Relaxed surfaces of Mo3I7BrHg2 (P-1)

Miller indices refer to the conventional cell with roughly a = 12.7 Å, b = 11.6 Å, c = 10.1 Å, alpha = 55.7°, beta = 105.0°, gamma = 132.4°. A slab's termination, or an adsorbate's site, needn't be the most stable one. Unless it was free, the lattice is the bulk crystal's, which may come from another functional.

A (011) slab (4 Br, 8 Hg, 28 I and 12 Mo atoms), relaxed in r2SCAN+rVV10 with the first 22 atoms held:
52
Lattice="10.3104 0 0 4.1242 11.301 0 0 0 29.4717" pbc="T T F"
Mo 11.811 7.123 11.683
Mo 9.286 6.314 11.904
I 3.643 5.357 11.981
Mo 11.278 4.571 12.149
I 8.657 3.643 12.447
Br 13.295 8.997 12.812
Hg 3.659 0.704 13.109
I 6.971 6.989 13.516
I 1.748 2.686 14.176
I 10.837 6.403 14.224
Hg 7.601 9.73 14.402
Hg 4.056 7.72 15.07
I 11.131 11.047 15.248
I 5.785 3.463 15.296
I 4.686 10.462 15.956
Hg 3.873 5.445 16.363
Br 8.672 8.453 16.659
I 9.186 2.506 17.025
Mo 6.566 1.579 17.323
I 3.89 0.792 17.491
Mo 12.681 11.136 17.568
Mo 10.157 10.327 17.789
I 9.463 8.876 7.433
I 10.652 5.216 7.476
I 4.242 4.845 8.054
Hg 4.405 2.084 8.225
Hg 7.895 10.896 8.711
Br 8.212 2.699 8.841
I 12.846 8.014 9.25
Mo 10.234 7.056 9.542
I 7.566 6.277 9.724
Mo 12.223 5.333 9.782
Mo 9.691 4.498 10.002
I 1.426 2.613 10.216
I 6.008 9.99 10.467
I 5.477 1.791 11.394
I 9.799 9.029 11.469
I 12.169 8.421 18.003
I 2.056 4.358 18.078
I 5.649 7.46 19.005
I 6.107 3.536 19.256
Mo 8.152 1.651 19.469
Mo 5.621 0.817 19.69
I 4.091 11.173 19.748
Mo 11.733 10.394 19.93
I 9.121 9.436 20.222
Br 9.632 3.45 20.63
Hg 3.762 6.555 20.761
Hg 3.128 4.066 21.247
I 3.291 1.304 21.417
I 7.191 0.933 21.996
I 12.505 8.574 22.038

A (001) slab (4 Br, 8 Hg, 28 I and 12 Mo atoms), relaxed in r2SCAN+rVV10 with the first 20 atoms held:
52
Lattice="9.7241 0 0 -3.2496 11.1383 0 0 0 30.0821" pbc="T T F"
I 2.58 4.778 11.813
Mo 7.749 6.133 11.973
Mo 0.6 6.701 12.232
I 0.375 1.61 12.455
I 4.784 0.559 12.817
I -1.256 8.697 12.815
Hg 4.564 8.798 13.029
Br 5.655 6.273 13.583
I -0.592 5.033 14.136
I 2.186 7.748 14.423
I 6.11 10.261 15.659
I 2.414 1.838 15.946
Br 5.89 0.598 16.499
Hg 3.732 9.211 17.053
I 6.762 6.311 17.265
I -0.172 9.312 17.267
I 1.447 5.26 17.627
Mo 1.222 0.17 17.85
Mo 3.797 0.737 18.109
I 8.965 2.093 18.269
I 6.624 4.269 7.266
I -0.36 6.972 7.58
Br 3.111 5.703 8.14
Hg 4.364 3.193 8.717
I 7.251 0.314 8.893
I 0.311 3.302 8.909
I -1.34 10.4 9.242
Mo 8.174 5.301 9.478
Mo 1.026 5.868 9.742
I 6.194 7.222 9.904
Mo -0.797 7.741 10.23
Hg 3.825 1.185 10.333
I 1.897 8.415 10.451
I 6.878 3.588 11.272
Hg 4.903 10.802 11.373
Mo -0.153 4.263 11.487
Mo 1.975 2.607 18.595
Hg 3.393 7.207 18.709
I 4.668 3.283 18.81
I 6.399 9.595 19.631
Hg 7.721 5.686 19.749
Mo -0.631 10.268 19.852
I 2.103 10.788 20.178
Mo 0.796 1.003 20.34
Mo 3.372 1.57 20.604
I -0.088 7.609 20.841
I 1.511 3.569 21.173
I 4.295 6.556 21.189
Hg 7.182 3.678 21.365
Br 8.435 1.168 21.942
I -1.068 11.037 22.502
I 4.922 2.602 22.817

A (100) slab (4 Br, 8 Hg, 28 I and 12 Mo atoms), relaxed in r2SCAN+rVV10 with the first 26 atoms held:
52
Lattice="10.2033 0 0 -3.714 9.6183 0 0 0 31.7946" pbc="T T F"
Mo 1.167 0.376 11.547
I 2.605 4.911 11.557
I 5.379 8.278 11.919
I -0.503 2.541 12.133
Mo 3.713 0.336 12.295
Mo 2.201 2.458 12.829
I 4.876 2.447 13.704
I 1.7 8.129 13.775
Hg 5.816 6.398 14.154
I 1.741 0.119 14.262
I -1.782 5.685 14.483
Br 1.52 3.787 15.011
Hg 3.541 5.715 15.268
Hg 0.675 8.409 16.527
Br 6.41 0.719 16.783
I 5.998 8.439 17.312
I 6.189 4.386 17.533
Hg -1.6 7.726 17.641
I 2.516 5.995 18.019
I 3.055 2.059 18.091
Mo 5.73 2.047 18.966
Mo 4.217 4.17 19.499
I 8.433 1.965 19.661
I -1.163 5.846 19.875
Mo 6.763 4.129 20.248
I 1.611 9.213 20.238
Br 0.029 8.773 7.505
Hg -1.809 6.824 7.897
I 3.328 6.954 8.119
I 3.548 2.865 8.287
Hg 5.889 6.351 8.492
I -0.054 4.365 8.592
I 0.412 0.541 8.858
Mo 3.086 0.531 9.727
Mo 1.573 2.664 10.252
I 5.784 0.453 10.421
I 6.396 4.324 10.669
Mo 4.12 2.622 11.008
I -1.022 7.694 11.052
I 5.238 6.43 20.743
Mo 3.81 1.884 20.786
I 1.535 0.182 21.125
I 2.146 4.053 21.374
Mo 6.357 1.842 21.542
Mo 4.845 3.975 22.067
I 7.518 3.964 22.937
I 7.984 0.141 23.203
Hg -1.673 7.773 23.303
I 4.383 1.641 23.508
I 0.888 7.17 23.675
Hg 6.025 7.3 23.897
Br 4.187 5.351 24.29

A (-211) slab (4 Br, 8 Hg, 28 I and 12 Mo atoms), relaxed in r2SCAN+rVV10 with the first 26 atoms held:
52
Lattice="10.3104 0 0 3.2265 15.5627 0 0 0 26.6314" pbc="T T F"
I 0.93 0.883 10.975
Hg 11.01 5.266 10.98
I 7.428 11.932 11.005
Mo 5.878 14.253 10.966
I 3.562 12.627 11.606
Mo 3.606 1.034 11.765
Mo 8.402 14.456 11.779
I 2.304 7.211 12.006
Hg 10.958 11.058 12.304
I 6.227 1.313 12.698
I 9.099 4.157 12.939
I 8.764 8.111 12.945
Br 5.264 9.453 13.003
Br 9.887 13.287 13.629
I 2.825 3.021 13.692
I 6.386 14.629 13.687
I 5.697 5.865 13.933
Hg 4.192 11.682 14.328
I 12.847 15.53 14.626
Mo 8.318 6.143 14.867
Mo 6.748 8.284 14.852
I 11.588 10.114 15.026
I 7.722 10.808 15.627
Hg 0.914 1.912 15.651
I 10.994 6.295 15.656
Mo 9.272 8.487 15.665
I 5.1 0.423 7.289
Br 1.555 1.794 7.298
I 8.789 12.024 7.45
I 5.27 13.745 8.285
I 9.696 7.68 8.588
Hg 10.785 3.582 8.99
Mo 3.076 0.612 9.194
I 7.788 2.518 9.214
Mo 7.892 14.026 9.223
Mo 5.598 0.835 10.008
I 4.031 3.14 9.97
I 10.567 14.236 10.03
Hg 10.506 9.664 10.15
Hg 4.645 13.076 16.481
Mo 6.326 6.343 16.623
I 4.583 8.505 16.601
I 7.893 4.038 16.661
I 4.136 4.66 17.418
Mo 8.847 6.566 17.437
Mo 7.258 8.715 17.408
Hg 1.139 3.595 17.642
I 5.454 15.061 18.043
I 9.88 8.996 18.346
I 6.361 10.717 19.181
Br 10.368 5.383 19.333
I 6.824 6.755 19.343

A (-322) slab (6 Br, 12 Hg, 42 I and 18 Mo atoms), relaxed in r2SCAN+rVV10 with the first 46 atoms held:
78
Lattice="10.3104 0 0 2.7776 24.1352 0 0 0 29.6168" pbc="T T F"
I 10.198 3.245 11.619
I 8.723 14.365 11.591
Hg 7.283 1.557 11.93
I 10.792 7.105 11.899
I 7.866 22.676 11.863
Mo 4.727 4.983 12.216
Br 4.366 23.968 12.234
I 4.799 20.262 12.299
Mo 3.157 7.068 12.702
Hg 10.561 11.366 12.931
Hg 10.326 16.016 13.044
Mo 7.42 20.314 13.272
Br 6.211 3.414 13.74
I 5.778 7.12 13.675
Mo 5.85 22.398 13.759
Hg 0.517 1.69 14.044
I 2.711 4.705 14.111
I 10.096 20.276 14.075
I 7.913 0.001 14.356
I 1.855 13.016 14.383
I 6.98 17.84 14.515
I 8.65 9.829 14.575
Mo 8.375 22.406 14.597
I 2.376 8.548 15.041
Mo 5.429 20.106 15.02
I 4.047 0.536 15.102
I 9.171 5.36 15.234
I 3.114 18.375 15.261
I 8.315 13.672 15.506
I 3.708 22.236 15.542
Hg 10.509 16.687 15.573
I 5.248 11.257 15.941
Br 4.815 14.963 15.877
Mo 7.954 20.114 15.858
Mo 6.384 22.198 16.345
Hg 0.7 2.361 16.573
Hg 10.775 7.011 16.686
Mo 7.869 11.309 16.914
I 9.004 22.25 17.318
Mo 6.299 13.393 17.401
Br 9.438 18.544 17.383
I 10.545 11.271 17.717
Hg 3.744 16.82 17.687
I 5.937 19.835 17.753
I 2.304 4.011 18.025
I 11.139 15.132 17.998
I 9.162 2.009 7.17
I 5.158 3.561 7.507
I 4.65 7.496 8.201
Br 1.093 8.839 8.543
I 1.607 5.084 8.654
Hg 7.678 1.847 9.349
Mo 4.225 5.15 9.643
Mo 2.627 7.248 10.1
I 6.914 5.214 10.481
I 7.322 9.132 10.565
Hg 10.32 10.202 10.596
I 3.753 2.699 10.935
Mo 5.144 7.29 10.947
I 8.307 18.82 11.047
Mo 2.215 4.973 11.379
I 3.571 9.534 11.443
I 7.455 8.842 18.174
Mo 8.811 13.403 18.238
I 5.496 23.692 18.569
Mo 5.882 11.086 18.67
I 7.273 15.678 18.682
Hg 11.017 8.175 19.021
I 3.704 9.245 19.052
I 4.112 13.162 19.135
Mo 8.399 11.128 19.517
Mo 6.802 13.227 19.974
Hg 3.348 16.529 20.268
I 9.419 13.293 20.963
Br 9.933 9.538 21.073
I 6.376 10.88 21.416
I 5.868 14.815 22.109
I 12.174 16.367 22.447

A (-212) slab (6 Br, 12 Hg, 42 I and 18 Mo atoms), relaxed in r2SCAN+rVV10 with the first 42 atoms held:
78
Lattice="13.8422 0 0 3.8374 16.6629 0 0 0 29.3659" pbc="T T F"
I 3.202 4.297 11.608
I 5.056 0.829 11.705
I 15.875 10.414 11.652
Mo 11.022 12.037 11.933
Mo 10.913 9.395 12.173
I 7.072 4.2 12.269
Hg 5.29 9.889 12.402
I 9.684 1.12 12.727
I 6.185 13.981 12.708
Hg 10.579 5.212 13.034
I 8.797 10.901 13.167
Mo 4.956 5.706 13.262
Mo 4.847 3.064 13.503
I 10.813 14.272 13.731
I 13.836 4.688 13.784
I 12.667 10.804 13.828
I 2.855 7.343 14.1
Br 10.548 7.756 14.216
Mo 2.833 4.568 14.368
I 2.597 1.796 14.591
Hg 8.019 14.692 14.588
I 6.775 7.23 14.775
Hg 5.191 10.997 14.778
Mo 6.539 4.458 14.998
Br 12.666 1.27 15.15
I 6.517 1.683 15.266
I 14.385 14.885 15.538
I 9.378 4.339 15.582
I 16.239 11.417 15.635
Mo 4.525 5.962 15.863
Mo 4.416 3.321 16.103
I 4.413 14.788 16.199
Hg 12.635 3.814 16.332
I 13.53 7.906 16.638
I 7.025 11.708 16.657
Hg 7.92 15.8 16.964
I 2.3 4.827 17.097
Mo 16.139 16.294 17.192
Mo 16.03 13.652 17.433
I 4.316 8.197 17.661
I 11.177 15.276 17.713
I 6.17 4.729 17.758
Br 11.885 13.39 7.253
I 9.742 10.265 7.685
I 11.493 6.533 8.179
I 13.58 10.14 8.364
Hg 11.654 15.633 8.77
I 8.807 3.133 8.856
Mo 11.478 11.719 9.33
Mo 11.34 9.06 9.63
I 6.508 10.784 9.858
I 9.365 13.396 10.144
Hg 10.458 4.732 10.427
Mo 9.331 10.63 10.435
Hg 7.901 0.755 10.735
I 9.011 7.907 10.743
I 13.291 13.268 10.845
Mo 13.056 10.503 11.09
Br 5.293 7.329 11.218
I 13.049 7.756 11.425
I 10.165 1.27 17.941
Br 4.079 1.697 18.148
Mo 13.996 15.186 18.276
I 13.761 12.421 18.521
I 0.361 1.119 18.623
Hg 15.314 8.271 18.631
Hg 12.756 4.294 18.939
Mo 3.879 15.059 18.931
I 3.844 12.293 19.222
I 6.702 14.906 19.508
Mo 15.712 16.629 19.735
Mo 15.573 13.97 20.036
I 14.407 5.894 20.51
Hg 15.398 10.056 20.596
I 13.472 15.549 21.002
I 11.721 2.493 21.187
I 17.31 15.424 21.681
Br 15.167 12.299 22.113
